Relaxed structures from a DFT study of interstitial H in a stack of amorphous HfO2 and amorphous SiO2 between TiN(001) electrodes with 1.7 more O per nm²

They can include metastable forms and reference structures, such as a clean host or a free molecule. Learned potentials proposed many of the starting structures, and made any amorphous part.

A periodic cell (HHf35N65O122Si24Ti65), relaxed in r2SCAN:
312
Lattice="10.79 0 0 0 10.79 0 -0.2897 2.055 31.5144" pbc="T T T"
N 6.381 0.287 0.044
N 3.929 1.937 0.048
N 5.538 4.411 0.019
N 0.559 7.718 0.003
N 8.859 9.403 0.035
N 2.241 10.218 0.035
N 8.052 2.738 0.103
Ti 3.484 4.006 0.14
N 9.704 5.269 0.068
Ti 1.007 5.688 0.127
Ti 5.109 6.489 0.137
N 7.18 6.874 0.064
Ti 2.64 8.139 0.14
N 4.682 8.547 0.052
Ti 4.309 10.624 0.078
Ti 5.958 2.324 0.168
Ti 6.409 0.262 2.144
N 8.471 0.681 2.1
Ti 10.545 1.089 2.071
N 1.81 1.507 2.079
Ti 3.861 1.901 2.132
N 5.973 2.335 2.131
Ti 8.104 2.739 2.12
N 10.128 3.162 2.074
Ti 1.374 3.532 2.123
N 3.475 3.996 2.119
N 7.63 4.82 2.109
Ti 9.662 5.234 2.108
N 0.98 5.657 2.095
Ti 3.054 6.074 2.116
N 5.136 6.495 2.113
Ti 7.241 6.92 2.108
N 9.28 7.324 2.095
Ti 0.52 7.761 2.136
N 2.628 8.158 2.115
Ti 4.732 8.585 2.147
N 6.803 8.985 2.087
Ti 8.871 9.409 2.111
N 0.149 9.819 2.072
Ti 2.199 10.264 2.112
N 4.305 10.641 2.118
Ti 5.592 4.423 2.163
N 10.535 1.098 4.234
Ti 5.97 2.326 4.222
N 1.397 3.574 4.224
Ti 3.462 3.996 4.221
N 5.561 4.414 4.244
N 9.789 5.18 4.151
Ti 1.004 5.664 4.201
N 3.055 6.078 4.247
Ti 5.114 6.494 4.208
N 7.138 6.952 4.181
N 0.559 7.743 4.23
Ti 2.639 8.156 4.227
N 4.723 8.574 4.241
Ti 6.809 8.999 4.228
N 8.876 9.387 4.223
Ti 4.303 10.65 4.242
N 6.389 11.053 4.246
Ti 8.458 0.685 4.296
Ti 1.819 1.506 4.291
N 3.88 1.925 4.259
N 8.042 2.759 4.251
Ti 10.113 3.152 4.272
Ti 7.649 4.841 4.297
Ti 9.275 7.295 4.284
Ti 0.146 9.824 4.255
N 2.224 10.233 4.258
H 8.468 6.074 5.287
Ti 1.365 3.595 6.338
N 3.454 4.006 6.328
Ti 5.535 4.415 6.325
Ti 9.659 5.269 6.301
N 0.97 5.67 6.348
N 5.145 6.492 6.327
Ti 0.581 7.755 6.33
N 2.655 8.16 6.343
Ti 4.739 8.561 6.33
Ti 8.889 9.408 6.34
Ti 6.382 11.03 6.348
N 8.455 0.677 6.381
Ti 10.538 1.083 6.374
N 1.802 1.516 6.381
Ti 3.872 1.935 6.418
N 5.953 2.328 6.352
Ti 8.023 2.737 6.396
N 10.096 3.176 6.389
N 7.568 4.752 6.434
Ti 3.083 6.087 6.399
Ti 7.199 6.898 6.394
N 6.811 8.975 6.39
N 0.163 9.818 6.382
Ti 2.228 10.229 6.407
N 4.307 10.639 6.37
N 9.334 7.392 6.45
Ti 8.428 0.637 8.449
Ti 1.75 1.574 8.439
Ti 5.928 2.333 8.435
Ti 10.105 3.22 8.44
Ti 3.439 4.026 8.378
N 5.513 4.413 8.377
N 9.7 5.237 8.399
Ti 0.922 5.689 8.435
Ti 5.152 6.506 8.402
N 0.585 7.752 8.442
Ti 2.666 8.156 8.424
N 4.767 8.577 8.407
N 8.896 9.395 8.424
Ti 4.366 10.571 8.387
N 3.853 1.918 8.543
N 1.347 3.623 8.451
Ti 7.598 4.776 8.466
N 3.064 6.084 8.53
N 7.228 6.893 8.547
Ti 9.353 7.33 8.483
Ti 6.834 9.036 8.538
Ti 0.135 9.771 8.469
N 6.37 11.042 8.476
N 10.527 1.103 8.554
N 8.014 2.739 8.616
N 2.266 10.231 8.711
O 2.902 8.074 10.447
O 8.515 0.683 10.495
O 5.832 2.475 10.48
O 7.574 4.764 10.507
O 5.186 6.454 10.533
O 9.23 7.107 10.544
O 0.196 9.898 10.487
O 1.665 1.911 10.602
O 3.127 4.021 10.568
O 1.009 5.804 10.568
O 7.144 8.902 10.608
Hf 3.852 2.095 10.692
O 10.085 3.044 10.689
Hf 3.255 6.11 10.687
Hf 7.173 6.794 10.735
Hf 7.773 2.76 10.931
Hf 2.158 9.795 11.046
Hf 10.591 1 11.1
O 3.963 10.84 11.223
Hf 1.024 3.938 11.396
Hf 10.482 7.064 12.037
Hf 7.905 10.137 12.037
O 1.382 8.181 12.395
O 6.816 1.138 12.481
O 1.313 11.097 12.507
O 10.488 5.042 12.631
O 2.632 5.51 12.628
O 9.433 1.095 12.73
O 3.868 2.153 12.746
O 9.371 8.808 12.746
O 7.152 6.665 12.845
O 7.972 3.473 12.851
O 6.105 9.511 12.941
O 5.093 4.477 13.16
Hf 4.923 11.193 13.203
O 1.396 3.149 13.447
Hf 6.848 4.841 13.817
Hf 2.311 7.171 13.849
O 4.163 7.715 13.855
Hf 3.387 3.916 13.973
Hf 8.048 1.754 14.1
O 10.5 6.98 14.188
Hf 6.126 7.916 14.186
Hf 1.83 1.06 14.309
O 3.347 10.381 14.277
O 8.217 10.405 14.408
Hf 10.645 4.735 14.621
Hf 9.815 8.987 14.76
O 5.949 11.64 14.946
O 1.799 5.486 15.041
O 0.203 10.729 15.008
O 3.512 2.098 15.095
O 9.673 2.944 15.057
O 6.77 3.242 15.181
O 6.064 6.167 15.23
O 1.734 8.386 15.395
O 8.554 5.2 15.482
O 8.002 8.121 15.474
O 4.207 4.265 15.825
O 5.524 9.094 15.788
Hf 3.534 9.218 16.101
O 8.19 1.462 16.24
O 1.265 2.026 16.225
Hf 5.109 2.3 16.272
Hf 7.13 10.328 16.271
O 3.481 7.051 16.524
Hf 10.248 1.125 16.563
O -0.049 5.326 16.748
O 10.319 7.907 16.698
Hf 8.215 3.516 16.767
Hf 1.403 6.819 16.818
Hf 5.006 5.74 16.872
Hf 8.628 6.726 16.905
O 9.18 10.111 16.945
O 3.128 10.884 16.962
O 6.227 3.914 17.523
O 6.087 11.611 17.537
O 9.871 2.787 17.737
O 6.725 6.787 17.705
Hf 2.237 1.59 17.986
O 4.093 2.561 18.114
O 0.503 11.076 18.123
O 1.474 8.467 18.193
O 6.986 9.36 18.163
O 8.668 4.981 18.265
Hf 10.308 9.226 18.405
O 4.137 9 18.531
Hf 0.063 4.309 18.598
O 1.606 5.794 18.627
O 4.471 6.236 18.768
O 9.136 7.473 18.986
O 1.49 3.121 19.076
Hf 5.741 7.955 19.068
O 7.532 2.136 19.207
Hf 5.813 3.088 19.322
Hf 7.029 11.007 19.347
Hf 2.524 9.187 19.722
O 9.002 10.34 19.925
O 2.72 11.331 19.875
Hf 2.944 5.742 20.112
Hf 8.409 5.942 20.125
O 5.319 12.02 20.149
O 0.452 9.311 20.388
O 10.154 4.793 20.548
O 7.034 4.336 20.561
O 4.576 4.496 20.63
O 6.306 6.691 20.631
O 6.297 9.395 20.619
O 3.065 7.593 20.706
Si 3.912 11.713 20.9
Si 10.012 10.041 21.187
Si 5.878 5.249 21.285
O 1.721 5.133 21.572
O 4.127 10.263 21.638
O 3.729 2.15 21.933
O 10.567 11.335 21.942
Si 0.291 4.543 21.955
O 8.411 6.244 22.045
Si 5.675 9.826 22.045
O 0.379 2.974 22.298
O 9.295 9.074 22.276
O 6.518 11.138 22.514
O 5.747 5.206 22.876
Si 0.437 1.548 23.014
O 5.636 8.743 23.227
O 10.367 5.191 23.256
O 1.968 11.897 23.346
Si 3.358 1.899 23.522
O 6.56 2.802 23.504
Si 8.926 5.895 23.523
O 0.647 8.475 23.615
Si 9.819 8.655 23.767
Si 6.221 12.049 23.847
O 3.189 9.208 24.035
Si 6.407 4.319 24.082
O 4.618 11.863 24.133
O 7.873 4.957 24.339
O 9.127 7.3 24.29
O 10.487 12.214 24.442
O 3.186 3.202 24.454
Si 4.616 8.57 24.474
Si 1.759 8.894 24.721
O 4.335 7.011 24.794
O 9.54 9.817 24.846
O 7.091 11.487 25.043
O 5.407 4.272 25.358
Si -0.224 10.925 25.45
O 1.241 10.221 25.463
Si 3.857 3.926 25.764
O 1.964 7.669 25.767
O 5.144 9.2 25.868
Si 3.297 6.795 26.049
O 2.973 5.242 26.07
Si 7.162 11.585 26.668
O 10.251 11.359 26.938
O 7.875 2.212 26.961
O 7.872 10.21 27.145
O 3.768 3.127 27.151
O 5.628 11.731 27.182
O 4.012 7.376 27.392
Si 4.925 8.729 27.434
O 8.216 4.813 27.58
O 8.676 7.502 27.604
O 1.705 12.447 27.629
O 10.186 3.019 27.821
Si 8.586 3.271 27.973
Si 0.125 12.374 28.022
Si 7.913 8.886 28.106
O 6.324 8.473 28.154
O 4.169 9.897 28.288
Si 2.833 2.555 28.364
Si 8.542 6.125 28.517
Si 5.003 11.282 28.608
O 3.931 12.398 29.203
O 2.093 3.523 29.397
O 9.803 5.643 29.434
O 8.094 2.92 29.467
O 7.341 6.498 29.547
O 8.674 9.29 29.467
O -0.082 11.809 29.494
O 6.244 11.064 29.575
Ti 8.146 2.769 31.287
Ti 1.614 3.575 31.268
Ti 9.894 5.266 31.26
Ti 8.959 9.352 31.277
Ti -0.138 11.843 31.338
Ti 7.279 6.836 31.351
Ti 6.502 11.066 31.435
N 10.27 3.185 31.505
N 1.134 5.637 31.496
N 2.767 8.13 31.483

A periodic cell (HHf35N65O122Si24Ti65), relaxed in r2SCAN:
312
Lattice="10.79 0 0 0 10.79 0 -0.2897 2.055 31.5144" pbc="T T T"
N 6.375 0.285 0.049
N 5.527 4.411 0.024
N 0.564 7.726 0.001
N 8.852 9.409 0.038
N 2.238 10.226 0.036
N 3.92 1.94 0.055
N 8.025 2.727 0.089
Ti 3.474 4.009 0.149
N 9.688 5.281 0.076
Ti 0.997 5.711 0.108
Ti 5.12 6.483 0.144
N 7.182 6.875 0.07
Ti 2.651 8.146 0.137
N 4.682 8.549 0.058
Ti 4.303 10.629 0.084
Ti 5.95 2.328 0.169
N 10.079 3.094 1.971
N 1.017 5.745 2.027
Ti 6.402 0.256 2.149
N 8.462 0.679 2.099
Ti 10.54 1.089 2.07
N 1.801 1.516 2.093
Ti 3.847 1.901 2.141
N 5.966 2.334 2.132
Ti 8.101 2.734 2.103
Ti 1.333 3.554 2.139
N 3.459 3.994 2.123
N 7.631 4.818 2.11
Ti 9.684 5.222 2.131
Ti 3.066 6.081 2.122
N 5.14 6.496 2.122
Ti 7.236 6.917 2.126
N 9.278 7.324 2.095
Ti 0.505 7.783 2.132
N 2.631 8.164 2.112
N 6.803 8.981 2.095
Ti 8.863 9.413 2.11
N 0.145 9.823 2.072
Ti 2.202 10.262 2.114
N 4.303 10.642 2.125
Ti 5.587 4.421 2.165
Ti 4.738 8.586 2.154
H 0.133 4.408 3.159
N 10.53 1.108 4.239
Ti 5.969 2.325 4.227
N 8.045 2.756 4.245
Ti 10.118 3.184 4.244
Ti 3.471 3.997 4.232
N 5.55 4.413 4.245
Ti 0.972 5.647 4.194
N 3.044 6.073 4.247
Ti 5.125 6.496 4.219
N 0.561 7.737 4.223
Ti 2.63 8.152 4.229
N 4.726 8.566 4.246
Ti 6.806 8.996 4.235
N 8.869 9.406 4.224
N 6.388 11.052 4.249
Ti 8.46 0.688 4.3
Ti 1.818 1.497 4.316
N 3.885 1.917 4.265
N 1.467 3.526 4.301
Ti 7.615 4.822 4.28
N 9.611 5.305 4.3
N 7.206 6.91 4.252
Ti 9.274 7.333 4.275
Ti 0.148 9.825 4.256
N 2.221 10.229 4.26
Ti 4.302 10.642 4.251
N 3.461 4.005 6.339
Ti 5.545 4.419 6.323
Ti 9.682 5.259 6.339
N 0.972 5.667 6.344
N 5.136 6.49 6.331
Ti 0.563 7.753 6.324
N 2.65 8.155 6.346
Ti 4.741 8.563 6.334
Ti 8.878 9.392 6.337
Ti 6.387 11.035 6.349
N 8.454 0.682 6.381
Ti 10.532 1.084 6.377
N 1.805 1.51 6.394
Ti 3.88 1.937 6.42
N 5.959 2.334 6.351
Ti 8.025 2.768 6.402
N 10.1 3.171 6.384
Ti 1.366 3.582 6.364
N 7.613 4.829 6.375
Ti 3.072 6.08 6.397
Ti 7.196 6.901 6.396
N 9.282 7.323 6.387
N 6.807 8.982 6.398
N 0.155 9.816 6.381
Ti 2.225 10.225 6.416
N 4.307 10.638 6.377
Ti 8.431 0.646 8.444
Ti 1.745 1.563 8.446
Ti 5.937 2.34 8.432
Ti 3.45 4.03 8.385
N 5.522 4.419 8.376
N 9.696 5.237 8.421
Ti 0.924 5.69 8.446
Ti 5.156 6.509 8.403
N 0.575 7.744 8.438
Ti 2.658 8.151 8.422
N 4.766 8.579 8.409
N 8.892 9.39 8.417
Ti 4.368 10.57 8.39
N 3.857 1.917 8.544
Ti 10.101 3.224 8.458
N 1.351 3.622 8.464
Ti 7.601 4.779 8.457
N 3.066 6.083 8.533
N 7.224 6.9 8.549
Ti 9.341 7.314 8.472
Ti 0.126 9.755 8.466
N 6.371 11.041 8.475
N 10.528 1.101 8.559
N 8.018 2.742 8.615
Ti 6.84 9.039 8.552
N 2.264 10.224 8.712
O 2.901 8.072 10.445
O 5.834 2.475 10.478
O 7.576 4.764 10.506
O 5.19 6.455 10.535
O 9.233 7.111 10.539
O 0.193 9.892 10.484
O 8.516 11.471 10.493
O 1.668 1.91 10.604
O 3.133 4.021 10.572
O 1.013 5.808 10.571
O 7.146 8.903 10.603
Hf 3.855 2.095 10.692
O 10.084 3.04 10.691
Hf 3.261 6.11 10.689
Hf 7.181 6.785 10.732
Hf 7.775 2.761 10.925
Hf 2.157 9.794 11.041
Hf 10.591 0.996 11.097
O 3.965 10.837 11.218
Hf 1.027 3.937 11.391
Hf 10.483 7.064 12.034
Hf 7.909 10.138 12.036
O 1.382 8.181 12.393
O 6.817 1.135 12.478
O 1.314 11.092 12.503
O 10.49 5.04 12.626
O 2.635 5.508 12.628
O 9.433 1.088 12.727
O 3.868 2.147 12.747
O 9.372 8.806 12.745
O 7.974 3.47 12.848
O 7.154 6.662 12.843
O 6.108 9.507 12.936
O 5.095 4.473 13.157
Hf 4.926 11.188 13.197
O 1.398 3.147 13.443
Hf 6.85 4.838 13.814
Hf 2.31 7.169 13.846
O 4.162 7.715 13.855
Hf 3.388 3.915 13.971
Hf 8.049 1.752 14.097
O 10.5 6.977 14.186
Hf 6.128 7.913 14.182
Hf 1.831 1.06 14.303
O 3.348 10.38 14.274
O 8.216 10.403 14.403
Hf 10.646 4.733 14.617
Hf 9.817 8.985 14.758
O 5.95 11.638 14.941
O 1.8 5.484 15.037
O 0.205 10.728 15.002
O 3.512 2.097 15.096
O 9.675 2.941 15.052
O 6.772 3.239 15.178
O 6.066 6.165 15.226
O 1.733 8.384 15.391
O 8.555 5.196 15.479
O 8.002 8.118 15.469
O 4.208 4.265 15.822
O 5.526 9.091 15.784
Hf 3.534 9.216 16.092
O 8.192 1.459 16.236
O 1.267 2.023 16.22
Hf 5.11 2.299 16.268
Hf 7.131 10.326 16.267
O 3.482 7.052 16.522
Hf 10.25 1.122 16.557
O -0.046 5.322 16.744
O 10.32 7.903 16.696
Hf 8.214 3.512 16.767
Hf 1.405 6.817 16.815
Hf 5.007 5.74 16.869
Hf 8.628 6.723 16.901
O 9.183 10.107 16.935
O 3.129 10.877 16.962
O 6.227 3.914 17.52
O 6.088 11.608 17.532
O 9.872 2.785 17.732
O 6.726 6.786 17.7
Hf 2.239 1.586 17.982
O 4.094 2.56 18.111
O 0.504 11.074 18.119
O 1.476 8.465 18.188
O 6.99 9.36 18.16
O 8.67 4.98 18.261
Hf 10.309 9.224 18.401
O 4.141 8.997 18.538
Hf 0.065 4.307 18.593
O 1.608 5.791 18.624
O 4.474 6.234 18.767
O 9.134 7.473 18.982
O 1.49 3.116 19.07
Hf 5.747 7.954 19.067
O 7.532 2.139 19.197
Hf 5.813 3.089 19.319
Hf 7.031 11.008 19.343
Hf 2.525 9.183 19.719
O 9.004 10.344 19.922
O 2.721 11.328 19.872
Hf 2.946 5.738 20.109
Hf 8.412 5.941 20.122
O 5.322 12.02 20.145
O 0.449 9.302 20.381
O 10.158 4.799 20.542
O 7.037 4.335 20.558
O 4.58 4.494 20.629
O 6.309 6.691 20.63
O 6.302 9.396 20.618
O 3.056 7.588 20.706
Si 3.914 11.71 20.896
Si 10.013 10.035 21.184
Si 5.882 5.248 21.284
O 1.73 5.109 21.568
O 4.13 10.262 21.635
O 3.73 2.15 21.926
O 10.583 11.319 21.944
Si 0.292 4.541 21.95
O 8.414 6.241 22.042
Si 5.678 9.826 22.043
O 0.345 2.97 22.288
O 9.292 9.071 22.272
O 6.519 11.139 22.514
O 5.754 5.205 22.875
Si 0.432 1.549 23.011
O 5.636 8.744 23.226
O 10.377 5.2 23.25
O 1.967 11.918 23.351
Si 3.362 1.91 23.517
O 6.562 2.802 23.503
Si 8.931 5.894 23.519
O 0.644 8.473 23.61
Si 9.817 8.653 23.763
Si 6.221 12.049 23.846
O 3.188 9.207 24.03
Si 6.414 4.319 24.081
O 4.617 11.868 24.131
O 7.883 4.952 24.336
O 9.125 7.299 24.288
O 3.198 3.218 24.443
O 10.478 12.213 24.437
Si 4.615 8.573 24.471
Si 1.757 8.893 24.716
O 4.336 7.014 24.794
O 9.537 9.815 24.843
O 7.088 11.484 25.043
O 5.416 4.276 25.36
Si -0.227 10.924 25.444
O 1.238 10.221 25.455
Si 3.864 3.932 25.761
O 1.963 7.67 25.762
O 5.141 9.206 25.866
Si 3.299 6.8 26.048
O 2.98 5.245 26.075
Si 7.166 11.588 26.668
O 10.251 11.359 26.933
O 7.879 2.218 26.95
O 3.77 3.123 27.142
O 7.875 10.215 27.148
O 5.634 11.737 27.189
O 4.011 7.383 27.391
Si 4.924 8.736 27.433
O 8.216 4.817 27.591
O 8.678 7.506 27.611
O 1.704 12.448 27.627
O 10.186 3.019 27.825
Si 8.585 3.273 27.97
Si 0.124 12.372 28.018
O 6.325 8.479 28.15
Si 7.914 8.889 28.109
O 4.169 9.903 28.287
Si 2.837 2.554 28.356
Si 8.544 6.13 28.53
Si 5.006 11.284 28.612
O 3.932 12.401 29.202
O 2.099 3.528 29.389
O 9.803 5.651 29.446
O 8.086 2.907 29.46
O 8.671 9.297 29.471
O -0.081 11.8 29.488
O 7.342 6.51 29.555
O 6.241 11.062 29.583
Ti 1.612 3.576 31.249
Ti 8.134 2.759 31.276
Ti 9.887 5.248 31.281
Ti 8.945 9.347 31.284
Ti -0.14 11.859 31.33
Ti 7.288 6.845 31.361
Ti 6.494 11.059 31.445
N 10.268 3.167 31.485
N 1.136 5.63 31.508
N 2.767 8.137 31.485

A periodic cell (HHf35N65O122Si24Ti65), relaxed in r2SCAN:
312
Lattice="10.79 0 0 0 10.79 0 -0.2897 2.055 31.5144" pbc="T T T"
N 6.373 0.291 0.047
N 5.523 4.412 0.015
N 9.685 5.285 0.044
N 0.563 7.725 0.001
N 8.856 9.402 0.026
N 2.241 10.226 0.037
N 3.924 1.94 0.058
N 8.047 2.737 0.1
Ti 1.031 5.696 0.128
Ti 5.095 6.494 0.145
N 7.17 6.881 0.056
Ti 2.639 8.145 0.143
N 4.677 8.554 0.06
Ti 4.306 10.628 0.081
Ti 5.955 2.322 0.17
Ti 3.485 4.012 0.151
Ti 9.614 5.29 1.951
Ti 6.399 0.259 2.147
N 8.469 0.681 2.097
Ti 10.551 1.089 2.071
N 1.802 1.517 2.088
Ti 3.848 1.894 2.138
N 5.972 2.335 2.132
Ti 8.115 2.746 2.115
N 10.111 3.181 2.096
Ti 1.343 3.544 2.146
N 3.467 4 2.125
N 7.619 4.825 2.084
N 0.963 5.671 2.114
Ti 3.037 6.082 2.117
N 5.134 6.495 2.12
Ti 7.245 6.923 2.119
N 9.276 7.333 2.075
Ti 0.517 7.76 2.136
N 2.631 8.165 2.12
N 6.803 8.983 2.091
Ti 8.863 9.403 2.11
N 0.148 9.822 2.072
Ti 2.21 10.27 2.115
N 4.307 10.644 2.126
Ti 5.595 4.417 2.165
Ti 4.741 8.596 2.158
H 10.358 4.775 3.643
N 10.538 1.062 4.244
Ti 5.977 2.324 4.229
N 1.381 3.586 4.244
Ti 3.484 3.991 4.231
N 5.547 4.407 4.244
Ti 5.115 6.491 4.226
N 7.222 6.897 4.241
N 0.575 7.754 4.234
Ti 2.646 8.17 4.237
Ti 6.816 8.981 4.229
N 8.874 9.397 4.224
Ti 8.452 0.658 4.296
Ti 1.823 1.508 4.3
N 3.884 1.921 4.263
N 8.039 2.738 4.255
Ti 10.095 3.003 4.345
Ti 7.579 4.811 4.273
N 9.667 5.256 4.259
Ti 1.134 5.731 4.253
N 3.093 6.091 4.257
Ti 9.288 7.37 4.277
N 4.735 8.574 4.25
Ti 0.156 9.833 4.257
N 2.233 10.237 4.266
Ti 4.304 10.65 4.251
N 6.386 11.043 4.251
Ti 1.365 3.593 6.341
N 3.466 4.005 6.337
Ti 5.565 4.41 6.32
N 5.152 6.489 6.336
Ti 0.575 7.737 6.332
Ti 4.758 8.57 6.337
Ti 8.882 9.371 6.339
N 8.459 0.667 6.388
Ti 10.545 1.082 6.399
N 1.807 1.51 6.394
Ti 3.877 1.926 6.426
N 5.962 2.328 6.353
Ti 8.027 2.759 6.399
N 10.099 3.153 6.41
N 7.629 4.819 6.37
Ti 9.695 5.241 6.378
N 0.99 5.67 6.359
Ti 3.083 6.089 6.419
Ti 7.218 6.889 6.381
N 9.299 7.31 6.382
N 2.663 8.157 6.353
N 6.819 8.974 6.398
N 0.163 9.806 6.389
Ti 2.241 10.217 6.424
N 4.312 10.636 6.378
Ti 6.383 11.031 6.358
Ti 8.432 0.628 8.45
Ti 5.939 2.344 8.434
Ti 10.114 3.206 8.45
Ti 3.459 4.024 8.383
N 5.53 4.412 8.376
N 9.708 5.231 8.432
Ti 0.945 5.687 8.446
Ti 5.166 6.495 8.403
N 0.586 7.742 8.443
Ti 2.666 8.149 8.431
N 4.777 8.574 8.408
N 8.898 9.381 8.421
Ti 4.38 10.566 8.397
Ti 1.763 1.563 8.451
N 3.864 1.913 8.548
N 1.36 3.616 8.458
Ti 7.608 4.775 8.454
N 3.081 6.08 8.545
N 7.233 6.891 8.546
Ti 9.353 7.304 8.468
Ti 0.129 9.757 8.473
N 6.377 11.034 8.479
N 10.538 1.087 8.57
N 8.023 2.733 8.614
Ti 6.853 9.028 8.553
N 2.276 10.222 8.716
O 5.843 2.473 10.48
O 7.584 4.758 10.503
O 5.201 6.446 10.53
O 9.241 7.107 10.541
O 2.915 8.068 10.454
O 0.201 9.883 10.491
O 8.521 11.466 10.495
O 1.675 1.905 10.605
O 3.139 4.017 10.574
O 1.024 5.803 10.575
O 7.153 8.894 10.607
Hf 3.864 2.091 10.694
O 10.092 3.036 10.693
Hf 3.271 6.106 10.699
Hf 7.192 6.781 10.736
Hf 7.783 2.757 10.929
Hf 2.165 9.789 11.045
Hf 10.599 0.991 11.097
O 3.973 10.834 11.222
Hf 1.032 3.933 11.395
Hf 10.489 7.061 12.036
Hf 7.914 10.134 12.038
O 1.389 8.176 12.399
O 6.822 1.133 12.48
O 1.321 11.089 12.505
O 10.496 5.038 12.63
O 2.639 5.504 12.635
O 9.438 1.089 12.728
O 3.88 2.146 12.748
O 9.377 8.805 12.747
O 7.979 3.47 12.85
O 7.16 6.659 12.844
O 6.115 9.504 12.939
O 5.1 4.473 13.152
Hf 4.93 11.183 13.2
O 1.406 3.14 13.441
Hf 6.852 4.835 13.816
O 4.17 7.707 13.844
Hf 2.317 7.167 13.853
Hf 3.394 3.909 13.967
Hf 8.053 1.751 14.098
O 10.496 6.975 14.19
Hf 6.13 7.91 14.183
Hf 1.834 1.057 14.306
O 3.352 10.377 14.278
O 8.222 10.403 14.406
Hf 10.643 4.737 14.621
Hf 9.82 8.985 14.759
O 5.953 11.636 14.943
O 1.794 5.485 15.044
O 0.207 10.729 15.006
O 3.513 2.095 15.097
O 9.676 2.941 15.056
O 6.772 3.238 15.18
O 6.069 6.163 15.228
O 1.735 8.387 15.394
O 8.555 5.196 15.482
O 8.003 8.12 15.473
O 4.21 4.264 15.818
O 5.524 9.089 15.785
Hf 3.535 9.219 16.103
O 8.192 1.459 16.24
O 1.267 2.028 16.222
Hf 5.11 2.296 16.269
Hf 7.132 10.324 16.267
O 3.481 7.05 16.517
Hf 10.25 1.125 16.559
O 10.32 7.906 16.698
Hf 8.213 3.511 16.77
O -0.053 5.328 16.751
Hf 1.403 6.818 16.817
Hf 5.007 5.738 16.868
Hf 8.629 6.723 16.903
O 9.183 10.11 16.94
O 3.13 10.886 16.964
O 6.225 3.915 17.521
O 6.085 11.605 17.533
O 9.873 2.786 17.736
O 6.726 6.786 17.704
Hf 2.236 1.593 17.983
O 4.093 2.564 18.112
O 0.504 11.077 18.12
O 1.474 8.469 18.191
O 6.988 9.36 18.162
O 8.667 4.98 18.266
Hf 10.308 9.228 18.403
O 4.136 9 18.527
Hf 0.062 4.31 18.598
O 1.606 5.795 18.627
O 4.47 6.235 18.765
O 9.137 7.473 18.985
O 1.491 3.122 19.076
Hf 5.741 7.955 19.065
O 7.528 2.141 19.197
Hf 5.81 3.093 19.32
Hf 7.027 11.01 19.342
Hf 2.523 9.19 19.72
O 9 10.345 19.922
O 2.719 11.333 19.873
Hf 2.943 5.745 20.112
Hf 8.409 5.943 20.124
O 5.319 12.025 20.147
O 0.45 9.316 20.386
O 10.152 4.795 20.549
O 7.032 4.338 20.562
O 4.574 4.5 20.631
O 6.305 6.694 20.63
O 6.295 9.399 20.616
O 3.065 7.597 20.703
Si 3.911 11.716 20.897
Si 10.009 10.046 21.185
Si 5.877 5.253 21.285
O 1.719 5.14 21.572
O 4.127 10.268 21.636
O 3.726 2.154 21.93
O 10.564 11.34 21.941
Si 0.29 4.548 21.957
O 8.409 6.246 22.044
Si 5.675 9.831 22.042
O 0.374 2.979 22.3
O 9.289 9.081 22.273
O 6.518 11.144 22.509
O 5.745 5.212 22.876
Si 0.435 1.552 23.014
O 5.635 8.75 23.227
O 10.366 5.198 23.257
O 1.966 11.9 23.343
Si 3.356 1.902 23.519
O 6.556 2.808 23.499
Si 8.924 5.9 23.523
O 0.642 8.482 23.608
Si 9.815 8.661 23.764
Si 6.218 12.055 23.841
O 3.185 9.21 24.027
Si 6.405 4.325 24.081
O 4.615 11.864 24.127
O 7.871 4.962 24.34
O 9.123 7.307 24.288
O 10.487 12.218 24.444
O 3.185 3.202 24.455
Si 4.611 8.577 24.47
Si 1.755 8.897 24.714
O 4.333 7.017 24.792
O 9.539 9.822 24.844
O 7.086 11.492 25.037
O 5.405 4.275 25.358
O 1.24 10.223 25.461
Si -0.224 10.928 25.451
Si 3.855 3.929 25.764
O 1.958 7.669 25.756
O 5.132 9.209 25.867
Si 3.293 6.8 26.043
O 2.971 5.245 26.065
Si 7.155 11.585 26.663
O 10.252 11.359 26.941
O 7.872 2.207 26.96
O 7.863 10.205 27.126
O 3.767 3.135 27.153
O 5.623 11.733 27.182
O 4.001 7.383 27.389
Si 4.913 8.736 27.432
O 8.202 4.807 27.58
O 8.665 7.497 27.603
O 1.702 12.459 27.628
O 10.179 3.021 27.822
Si 8.578 3.267 27.975
Si 0.123 12.378 28.023
O 6.315 8.476 28.146
Si 7.903 8.885 28.092
O 4.161 9.903 28.289
Si 2.832 2.564 28.365
Si 8.521 6.121 28.516
Si 4.998 11.287 28.609
O 3.927 12.403 29.204
O 2.095 3.534 29.399
O 9.786 5.636 29.432
O 8.667 9.307 29.445
O 8.088 2.912 29.469
O 7.32 6.493 29.54
O -0.079 11.815 29.497
O 6.236 11.068 29.578
Ti 9.889 5.232 31.245
Ti 8.945 9.407 31.248
Ti 8.133 2.759 31.291
Ti 1.615 3.588 31.27
Ti 7.237 6.846 31.345
Ti -0.126 11.858 31.344
Ti 6.487 11.056 31.443
N 10.27 3.198 31.503
N 1.125 5.644 31.507
N 2.769 8.137 31.483
